Relaxed structures: R-3c LaCuO3(11-20) on Cmcm BaPd(010)

3 cells of LaCuO3(11-20) on 6 of BaPd(010), with [1-102] along [001]; the film is strained by −0.6% and −1.8% in the plane and +1.3% along its normal. The learned potential PET-MAD placed the film on the substrate, for up to three pairs of terminations. DFT then relaxed up to 6 Å on each side of the interface, with the rest of the substrate held and the rest of the film rigid, and the same atoms of each slab alone.

The interface (24 Ba, 30 Cu, 30 La, 90 O and 24 Pd atoms), relaxed in r2SCAN+rVV10:
198
Lattice="0 9.2219 0 -13.1841 0 0 0 0 38.4" pbc="T T F"
Ba -10.986 1.16 6.953
Ba -6.592 1.16 6.953
Ba -2.197 1.16 6.953
Ba -10.986 5.771 6.953
Ba -6.592 5.771 6.953
Ba -2.197 5.771 6.953
Pd -8.793 3.467 7.933
Pd -4.398 3.467 7.933
Pd -0.003 3.467 7.933
Pd -8.793 8.078 7.933
Pd -4.398 8.078 7.933
Pd -0.003 8.078 7.933
Pd -13.181 1.16 9.434
Pd -8.786 1.16 9.434
Pd -4.391 1.16 9.434
Pd -13.181 5.771 9.434
Pd -8.786 5.771 9.434
Pd -4.391 5.771 9.434
Ba -10.989 3.462 10.273
Ba -6.594 3.462 10.273
Ba -2.2 3.462 10.273
Ba -10.989 8.073 10.273
Ba -6.594 8.073 10.273
Ba -2.2 8.073 10.273
Ba -8.835 5.716 12.558
Ba -8.828 1.102 12.835
Ba -4.243 5.853 12.842
Ba -0.007 1.091 12.855
Ba -4.429 1.219 12.857
Ba -0.104 5.736 12.906
Pd -6.699 3.367 13.507
Pd -6.57 8.22 13.532
Pd -11.056 3.226 13.601
Pd -10.94 8.003 13.583
Pd -2.163 7.953 13.767
Pd -2.254 3.643 13.877
Pd -6.671 5.802 14.436
Pd -10.866 5.591 14.63
Pd -2.226 1.18 14.753
Pd -11 0.967 15.023
Pd -6.666 1.181 14.992
Pd -2.189 5.772 15.425
Ba -5.024 3.945 16.409
Ba -8.53 7.65 16.383
Ba -9.006 3.299 16.471
Ba -12.776 7.436 16.5
Ba -0.019 3.293 16.594
Ba -4.304 8.212 16.623
O -2.037 7.022 17.095
O -7.001 3.086 17.894
O -4.127 2.415 18.049
O -10.975 2.481 18.004
O -12.397 5.247 17.974
O -4.85 5.983 18.01
O -6.608 8.336 18.047
O -8.747 5.418 18.073
O -10.047 8.664 18.164
O -13.063 8.898 18.388
O -1.534 2.989 18.773
Cu -9.885 1.252 19.143
Cu -2.801 1.571 19.052
O -3.816 9.178 19.082
Cu -7.419 4.48 19.169
La -5.998 1.391 19.326
Cu -0.54 4.869 19.257
Cu -5.405 7.323 19.275
La -1.842 7.791 19.442
Cu -11.55 8.125 19.355
La -10.638 4.624 19.479
La -3.838 4.489 19.615
La -12.834 1.643 19.691
La -8.38 7.623 19.692
O -6.119 3.836 20.343
O -8.549 0.701 20.429
O -1.74 0.836 20.439
O -1.806 5.423 20.522
O -10.575 6.933 20.47
O -10.545 2.287 20.644
O -4.22 6.719 20.628
O -8.166 5.329 20.722
O -6.194 8.277 20.701
O -12.824 3.943 20.828
O -3.859 2.301 20.91
O -12.635 8.386 20.914
O -6.225 1.518 21.789
O -10.528 4.623 21.947
O -1.899 7.741 21.898
Cu -7.285 0.011 22.075
La -4.017 0.008 22.124
Cu -5.125 3.04 22.093
Cu -11.646 3.11 22.134
Cu -9.483 6.13 22.116
Cu -2.899 6.162 22.091
Cu -0.731 9.207 22.125
O -12.802 1.548 22.234
La -8.394 3.049 22.18
La -6.152 6.125 22.246
La -12.785 6.15 22.244
La -10.586 0.012 22.279
La -1.81 3.068 22.255
O -3.974 4.583 22.262
O -8.427 7.706 22.261
O -6.366 3.754 23.341
O -1.992 0.741 23.36
O -10.442 2.363 23.407
O -1.629 5.453 23.424
O -10.775 6.862 23.421
O -8.264 0.89 23.539
O -6.024 8.543 23.454
O -12.625 3.927 23.639
O -8.519 5.29 23.595
O -3.878 6.981 23.576
O -12.948 8.381 23.645
O -4.16 2.205 23.65
O -1.803 3.072 24.629
O -6.198 6.146 24.629
O -10.593 9.22 24.629
La -12.791 1.54 24.898
Cu -9.496 1.537 24.913
La -6.199 1.539 24.928
Cu -2.904 1.537 24.914
La -10.593 4.613 24.928
Cu -7.299 4.611 24.914
La -4.001 4.614 24.898
Cu -0.707 4.611 24.913
Cu -11.693 7.685 24.914
La -8.396 7.688 24.898
Cu -5.102 7.685 24.913
La -1.804 7.687 24.928
O -8.393 3.071 25.196
O -12.788 6.145 25.196
O -3.999 9.219 25.196
O -1.597 0.847 26.177
O -10.8 2.227 26.177
O -5.991 3.921 26.177
O -2.01 5.301 26.177
O -10.386 6.995 26.177
O -6.405 8.375 26.177
O -3.82 2.4 26.326
O -8.215 5.474 26.326
O -12.61 8.548 26.326
O -8.628 0.653 26.436
O -13.023 3.727 26.436
O -4.234 6.801 26.436
O -6.278 1.579 27.396
O -10.673 4.653 27.396
O -1.884 7.727 27.396
Cu -5.114 3.068 27.638
Cu -9.509 6.142 27.638
Cu -0.72 9.216 27.638
Cu -7.335 0.003 27.658
La -8.378 3.049 27.685
Cu -11.729 3.076 27.658
La -1.819 3.058 27.725
La -12.773 6.123 27.685
La -6.213 6.131 27.725
Cu -2.94 6.15 27.658
La -10.608 9.205 27.725
La -3.984 9.197 27.685
O -12.793 1.516 27.935
O -4.003 4.59 27.935
O -8.398 7.664 27.935
O -10.44 2.383 28.797
O -1.65 5.457 28.797
O -6.045 8.531 28.797
O -4.128 2.137 28.889
O -8.523 5.211 28.889
O -12.918 8.285 28.889
O -1.929 0.671 29.175
O -6.323 3.745 29.175
O -10.718 6.819 29.175
O -8.28 0.85 29.281
O -12.674 3.924 29.281
O -3.885 6.998 29.281
O -1.738 3.013 30.261
O -6.132 6.087 30.261
O -10.527 9.161 30.261
La -12.73 1.49 30.399
La -3.94 4.564 30.399
La -8.335 7.638 30.399
La -6.123 1.484 30.452
Cu -9.54 1.59 30.476
Cu -2.998 1.555 30.473
La -10.518 4.558 30.452
Cu -7.393 4.629 30.473
Cu -0.75 4.664 30.476
La -1.729 7.632 30.452
Cu -11.787 7.703 30.473
Cu -5.145 7.738 30.476
O -8.243 2.953 30.748
O -12.638 6.027 30.748
O -3.848 9.101 30.748
O -10.903 2.46 31.43
O -2.113 5.534 31.43
O -6.508 8.608 31.43
O -4.261 2.535 31.473
O -8.656 5.609 31.473
O -13.051 8.683 31.473

The strained slab of R-3c LaCuO3(11-20) alone (30 Cu, 30 La and 90 O atoms), relaxed in r2SCAN+rVV10:
150
Lattice="0 9.2219 0 -13.1841 0 0 0 0 26.88" pbc="T T F"
O -10.892 2.493 6.861
O -4.309 2.485 6.893
O -8.704 5.559 6.893
O -2.102 5.566 6.861
O -13.099 8.633 6.893
O -6.497 8.641 6.861
Cu -9.613 1.571 7.844
Cu -2.994 1.587 7.844
O -1.711 2.978 7.829
Cu -0.824 4.645 7.844
Cu -7.388 4.662 7.844
O -6.104 6.051 7.825
Cu -11.783 7.736 7.844
Cu -5.219 7.718 7.844
O -10.5 9.126 7.827
La -12.741 1.477 7.946
La -6.157 1.481 7.925
La -10.551 4.555 7.925
La -3.951 4.551 7.945
La -8.346 7.626 7.945
La -1.762 7.629 7.925
O -8.418 3.059 8.015
O -12.813 6.133 8.015
O -4.024 9.206 8.015
O -1.792 0.765 9.041
O -6.187 3.84 9.042
O -10.581 6.914 9.041
O -8.462 0.747 9.112
O -12.857 3.821 9.112
O -4.068 6.894 9.113
O -10.713 2.159 9.475
O -3.89 2.383 9.549
O -1.923 5.234 9.475
O -8.284 5.458 9.549
O -6.319 8.306 9.475
O -12.679 8.531 9.55
O -6.153 1.478 10.439
O -10.547 4.552 10.439
O -1.759 7.626 10.439
La -8.409 3.041 10.576
La -1.79 3.041 10.629
La -12.804 6.115 10.576
La -6.184 6.114 10.63
La -10.579 9.189 10.63
La -4.015 9.189 10.576
Cu -11.704 3.072 10.709
Cu -5.14 3.059 10.707
Cu -9.534 6.134 10.707
Cu -2.914 6.146 10.709
Cu -7.309 9.22 10.709
Cu -0.745 9.207 10.708
O -12.907 1.593 10.894
O -4.117 4.667 10.894
O -8.513 7.742 10.895
O -2.032 0.629 11.919
O -6.427 3.703 11.92
O -10.822 6.776 11.92
O -8.241 0.91 12.075
O -10.477 2.386 12.073
O -12.635 3.984 12.075
O -1.687 5.46 12.073
O -3.846 7.057 12.075
O -6.082 8.534 12.073
O -4.162 2.239 12.214
O -8.557 5.314 12.214
O -12.952 8.388 12.214
O -1.814 3.062 13.152
O -6.208 6.136 13.152
O -10.603 9.21 13.152
La -12.801 1.529 13.421
Cu -9.507 1.526 13.436
Cu -2.914 1.526 13.437
Cu -7.309 4.6 13.437
La -4.011 4.603 13.421
Cu -0.717 4.6 13.436
Cu -11.704 7.674 13.437
La -8.406 7.677 13.421
Cu -5.112 7.674 13.436
La -6.209 1.528 13.452
La -10.604 4.602 13.452
La -1.814 7.676 13.452
O -8.404 3.061 13.72
O -12.798 6.135 13.72
O -4.009 9.209 13.72
O -1.607 0.836 14.7
O -10.81 2.217 14.7
O -6.002 3.91 14.7
O -2.021 5.291 14.7
O -10.396 6.984 14.7
O -6.415 8.365 14.7
O -3.83 2.389 14.849
O -8.225 5.463 14.849
O -12.62 8.537 14.849
O -8.638 0.642 14.96
O -13.033 3.716 14.96
O -4.244 6.79 14.96
O -6.289 1.569 15.92
O -10.683 4.643 15.92
O -1.894 7.716 15.92
La -8.388 3.038 16.208
La -1.829 3.047 16.248
Cu -11.739 3.066 16.181
Cu -5.125 3.058 16.161
La -12.783 6.112 16.208
Cu -9.519 6.132 16.161
La -6.224 6.121 16.248
Cu -2.95 6.14 16.181
La -10.618 9.195 16.248
Cu -7.345 9.214 16.181
La -3.994 9.186 16.208
Cu -0.73 9.206 16.161
O -12.803 1.505 16.459
O -4.014 4.579 16.459
O -8.408 7.653 16.459
O -10.45 2.372 17.321
O -1.661 5.446 17.321
O -6.055 8.52 17.321
O -4.139 2.127 17.413
O -8.533 5.201 17.413
O -12.928 8.275 17.413
O -1.939 0.661 17.698
O -6.333 3.735 17.698
O -10.728 6.809 17.698
O -8.29 0.839 17.804
O -12.685 3.913 17.804
O -3.895 6.987 17.804
O -1.748 3.002 18.784
O -6.143 6.077 18.784
O -10.537 9.15 18.784
La -12.74 1.479 18.922
La -3.95 4.553 18.922
La -8.345 7.627 18.922
La -6.133 1.473 18.975
Cu -3.008 1.545 18.997
Cu -9.55 1.579 19
La -10.528 4.547 18.975
Cu -7.403 4.619 18.997
Cu -0.76 4.653 19
La -1.739 7.621 18.975
Cu -11.797 7.693 18.997
Cu -5.155 7.727 19
O -8.253 2.942 19.271
O -12.648 6.016 19.271
O -3.858 9.09 19.271
O -10.913 2.45 19.954
O -4.271 2.525 19.996
O -2.124 5.524 19.954
O -8.666 5.599 19.996
O -6.518 8.598 19.954
O -13.061 8.673 19.996

The interface (24 Ba, 30 Cu, 30 La, 90 O and 24 Pd atoms), relaxed in r2SCAN+rVV10:
198
Lattice="0 9.2219 0 -13.1841 0 0 0 0 38.4" pbc="T T F"
Ba -10.986 1.16 7.019
Ba -6.592 1.16 7.019
Ba -2.197 1.16 7.019
Ba -10.986 5.771 7.019
Ba -6.592 5.771 7.019
Ba -2.197 5.771 7.019
Pd -8.793 3.467 7.998
Pd -4.398 3.467 7.998
Pd -0.003 3.467 7.998
Pd -8.793 8.078 7.998
Pd -4.398 8.078 7.998
Pd -0.003 8.078 7.998
Pd -13.181 1.16 9.499
Pd -8.786 1.16 9.499
Pd -4.391 1.16 9.499
Pd -13.181 5.771 9.499
Pd -8.786 5.771 9.499
Pd -4.391 5.771 9.499
Ba -10.989 3.462 10.338
Ba -6.594 3.462 10.338
Ba -2.2 3.462 10.338
Ba -10.989 8.073 10.338
Ba -6.594 8.073 10.338
Ba -2.2 8.073 10.338
Ba -4.371 1.136 12.764
Ba -8.784 5.778 12.773
Ba -4.344 5.817 12.799
Ba -0.076 5.725 12.851
Ba -13.139 1.24 13.021
Ba -8.884 1.193 12.988
Pd -6.655 3.428 13.536
Pd -2.198 3.592 13.617
Pd -6.578 8.075 13.566
Pd -2.161 8.054 13.69
Pd -11.018 3.33 13.872
Pd -10.954 8.401 13.978
Pd -10.974 5.85 14.665
Pd -6.589 5.753 14.799
Pd -6.564 1.125 14.873
Pd -2.262 1.226 14.902
Pd -2.306 5.911 15.261
Pd -11.064 1.301 15.713
Ba -4.481 3.548 16.001
Ba -13.132 7.925 16.306
Ba -4.351 8.106 16.411
Ba -8.715 3.499 16.485
Ba -8.812 7.859 16.513
Ba -0.347 3.57 16.75
O -2.67 4.995 17.12
O -11.154 2.44 17.531
O -8.999 5.642 17.857
O -0.876 0.089 18.075
O -6.196 8.168 18.112
O -5.325 3.058 18.166
O -12.772 6.244 18.198
O -8.04 2.589 18.79
O -9.817 8.544 18.781
O -3.508 8.776 18.767
Cu -2.303 1.046 18.974
O -1.261 2.62 19.011
Cu -8.951 0.969 19.14
Cu -11.235 7.199 19.073
Cu -6.686 3.972 19.219
Cu -4.715 7.254 19.245
La -12.288 1.207 19.398
La -3.42 4.161 19.391
Cu -12.922 4.815 19.371
O -5.638 5.574 19.408
La -5.673 1.021 19.491
La -9.965 4.092 19.578
La -7.794 7.029 19.567
La -1.35 7.417 19.63
O -3.5 1.825 20.209
O -12.157 3.514 20.441
O -3.4 6.507 20.407
O -7.868 4.739 20.541
O -12.322 8.068 20.518
O -7.737 0.297 20.623
O -10.015 1.784 20.734
O -10.225 6.316 20.734
O -1.137 5.016 20.757
O -1.452 0.291 20.92
O -5.821 3.205 20.943
O -5.539 7.957 20.953
O -3.477 4.125 21.804
O -12.326 1.156 21.852
O -7.929 7.171 21.945
La -1.257 2.635 22.004
Cu -11.17 2.583 22.082
Cu -4.517 2.568 22.087
Cu -8.961 5.631 22.105
La -5.646 5.594 22.087
Cu -2.38 5.67 22.066
La -10.059 8.74 22.062
Cu -6.777 8.718 22.134
Cu -0.154 8.789 22.105
La -7.86 2.546 22.173
La -12.231 5.696 22.222
O -1.262 7.199 22.247
La -3.489 8.738 22.2
O -5.555 1.024 22.283
O -9.993 4.056 22.257
O -3.209 1.89 23.247
O -8.047 0.234 23.329
O -12.415 3.333 23.318
O -3.646 6.368 23.316
O -12.056 8.053 23.294
O -7.683 4.952 23.353
O -10.233 1.693 23.601
O -1.429 4.814 23.609
O -9.937 6.487 23.611
O -5.878 7.914 23.649
O -1.064 0.309 23.666
O -5.486 3.418 23.679
O -7.864 2.585 24.594
O -12.258 5.659 24.594
O -3.469 8.733 24.594
Cu -8.964 1.05 24.879
Cu -2.373 1.05 24.878
La -12.259 1.052 24.893
La -5.667 1.052 24.863
La -10.061 4.126 24.863
Cu -6.767 4.124 24.878
La -3.47 4.126 24.893
Cu -0.175 4.124 24.879
Cu -11.162 7.198 24.878
La -7.864 7.2 24.893
Cu -4.57 7.198 24.879
La -1.272 7.2 24.863
O -1.27 2.584 25.161
O -5.664 5.658 25.161
O -10.059 8.732 25.161
O -7.657 0.36 26.142
O -3.676 1.74 26.142
O -12.052 3.434 26.142
O -8.071 4.814 26.142
O -3.262 6.508 26.142
O -12.466 7.888 26.142
O -1.481 0.201 26.42
O -9.853 1.895 26.423
O -5.876 3.275 26.42
O -1.064 4.969 26.423
O -10.271 6.349 26.42
O -5.459 8.043 26.423
O -12.257 1.049 27.374
O -3.468 4.123 27.374
O -7.863 7.197 27.374
Cu -11.146 2.576 27.635
Cu -4.585 2.597 27.638
La -1.273 2.588 27.642
Cu -2.357 5.65 27.635
Cu -8.98 5.671 27.638
La -5.668 5.662 27.642
La -10.062 8.736 27.642
Cu -6.752 8.724 27.635
Cu -0.191 8.745 27.638
La -7.865 2.587 27.703
La -12.26 5.661 27.703
La -3.47 8.735 27.703
O -5.663 1.046 27.92
O -10.058 4.12 27.92
O -1.269 7.194 27.92
O -8.031 0.213 28.761
O -3.301 1.891 28.764
O -12.426 3.286 28.761
O -7.696 4.965 28.764
O -3.637 6.36 28.761
O -12.091 8.039 28.764
O -1.142 0.384 29.319
O -10.195 1.713 29.326
O -5.536 3.458 29.319
O -1.406 4.787 29.326
O -9.931 6.532 29.319
O -5.801 7.861 29.326
O -7.857 2.581 30.224
O -12.252 5.655 30.224
O -3.463 8.729 30.224
La -5.672 1.047 30.374
La -10.066 4.121 30.374
La -1.277 7.195 30.374
Cu -8.875 0.949 30.459
La -12.263 1.048 30.487
Cu -2.462 1.147 30.454
Cu -0.085 4.023 30.459
La -3.473 4.122 30.487
Cu -6.857 4.221 30.454
Cu -4.48 7.097 30.459
La -7.868 7.196 30.487
Cu -11.252 7.295 30.454
O -1.266 2.579 30.792
O -5.661 5.653 30.792
O -10.056 8.726 30.792
O -7.513 0.112 31.434
O -3.825 1.982 31.432
O -11.908 3.186 31.434
O -8.22 5.056 31.432
O -3.118 6.26 31.434
O -12.614 8.13 31.432

The strained slab of R-3c LaCuO3(11-20) alone (30 Cu, 30 La and 90 O atoms), relaxed in r2SCAN+rVV10:
150
Lattice="0 9.2219 0 -13.1841 0 0 0 0 26.88" pbc="T T F"
O -0.951 0.138 6.872
O -10.403 1.996 6.872
O -5.346 3.214 6.871
O -1.613 5.069 6.872
O -9.742 6.287 6.872
O -6.008 8.143 6.871
O -7.873 2.603 7.569
O -12.268 5.676 7.579
O -3.479 8.75 7.564
Cu -2.293 0.974 7.841
La -5.678 1.067 7.816
Cu -9.062 1.157 7.84
Cu -6.687 4.05 7.841
La -10.073 4.141 7.82
Cu -0.274 4.229 7.841
Cu -11.081 7.124 7.842
La -1.282 7.214 7.819
Cu -4.667 7.305 7.84
La -12.269 1.066 7.941
La -3.479 4.139 7.94
La -7.874 7.214 7.94
O -1.287 2.603 8.056
O -5.68 5.679 8.056
O -10.075 8.753 8.056
O -7.759 0.381 8.988
O -3.598 1.747 8.988
O -12.156 3.451 8.989
O -7.991 4.824 8.989
O -3.364 6.529 8.988
O -12.385 7.899 8.99
O -1.425 0.254 9.557
O -9.929 1.878 9.558
O -5.819 3.328 9.556
O -1.141 4.952 9.558
O -10.213 6.403 9.556
O -5.534 8.027 9.558
O -12.269 1.066 10.43
O -3.48 4.139 10.428
O -7.873 7.214 10.429
La -1.282 2.603 10.595
La -12.269 5.677 10.649
La -5.677 5.678 10.594
La -10.072 8.752 10.594
Cu -11.185 2.612 10.688
La -7.874 2.603 10.65
Cu -4.564 2.595 10.686
Cu -8.958 5.669 10.687
Cu -2.395 5.686 10.687
Cu -0.169 8.742 10.687
Cu -6.79 8.76 10.687
La -3.48 8.751 10.651
O -5.679 1.068 10.912
O -10.074 4.142 10.91
O -1.283 7.215 10.911
O -8.085 0.237 11.881
O -3.27 1.895 11.882
O -12.48 3.311 11.882
O -7.665 4.969 11.882
O -3.691 6.385 11.882
O -12.06 8.043 11.882
O -1.084 0.348 12.239
O -10.271 1.786 12.239
O -5.478 3.422 12.238
O -1.482 4.859 12.239
O -9.873 6.496 12.239
O -5.876 7.934 12.239
O -7.873 2.602 13.145
O -12.268 5.676 13.145
O -3.478 8.75 13.145
La -12.268 1.068 13.444
Cu -8.974 1.066 13.43
La -5.676 1.069 13.414
Cu -2.382 1.066 13.429
La -10.071 4.143 13.414
Cu -6.777 4.14 13.429
La -3.479 4.142 13.444
Cu -0.184 4.14 13.43
Cu -11.171 7.214 13.429
La -7.874 7.216 13.444
Cu -4.579 7.214 13.43
La -1.282 7.217 13.414
O -1.279 2.601 13.712
O -5.674 5.675 13.712
O -10.069 8.749 13.712
O -7.667 0.377 14.693
O -3.686 1.757 14.693
O -12.061 3.451 14.693
O -8.08 4.831 14.693
O -3.272 6.525 14.693
O -12.475 7.905 14.693
O -1.491 0.217 14.971
O -9.863 1.912 14.974
O -5.886 3.291 14.971
O -1.073 4.986 14.974
O -10.28 6.365 14.971
O -5.468 8.06 14.974
O -12.267 1.066 15.925
O -3.478 4.14 15.925
O -7.872 7.214 15.925
Cu -11.156 2.592 16.186
Cu -4.595 2.613 16.189
La -1.283 2.604 16.193
Cu -8.989 5.687 16.189
La -5.677 5.678 16.193
Cu -2.367 5.666 16.186
Cu -6.761 8.74 16.186
La -10.072 8.752 16.193
Cu -0.2 8.761 16.189
La -7.875 2.604 16.255
La -12.269 5.678 16.255
La -3.48 8.752 16.255
O -5.673 1.063 16.472
O -10.068 4.137 16.472
O -1.278 7.211 16.472
O -8.041 0.229 17.312
O -3.311 1.908 17.315
O -12.435 3.303 17.312
O -7.706 4.982 17.315
O -3.646 6.377 17.312
O -12.1 8.056 17.315
O -1.151 0.401 17.87
O -10.205 1.729 17.877
O -5.546 3.475 17.87
O -1.416 4.803 17.877
O -9.941 6.549 17.87
O -5.81 7.877 17.877
O -7.867 2.598 18.775
O -12.262 5.672 18.775
O -3.472 8.746 18.775
La -5.682 1.064 18.925
La -10.076 4.138 18.925
La -1.287 7.212 18.925
Cu -8.884 0.966 19.01
La -12.272 1.064 19.039
Cu -2.472 1.163 19.005
Cu -0.095 4.04 19.01
La -3.483 4.138 19.039
Cu -6.867 4.237 19.005
Cu -4.489 7.114 19.01
La -7.878 7.212 19.039
Cu -11.261 7.311 19.005
O -1.276 2.595 19.343
O -5.671 5.669 19.343
O -10.065 8.743 19.343
O -7.522 0.128 19.986
O -3.834 1.999 19.983
O -11.917 3.202 19.986
O -8.229 5.073 19.983
O -3.128 6.276 19.986
O -12.624 8.147 19.983
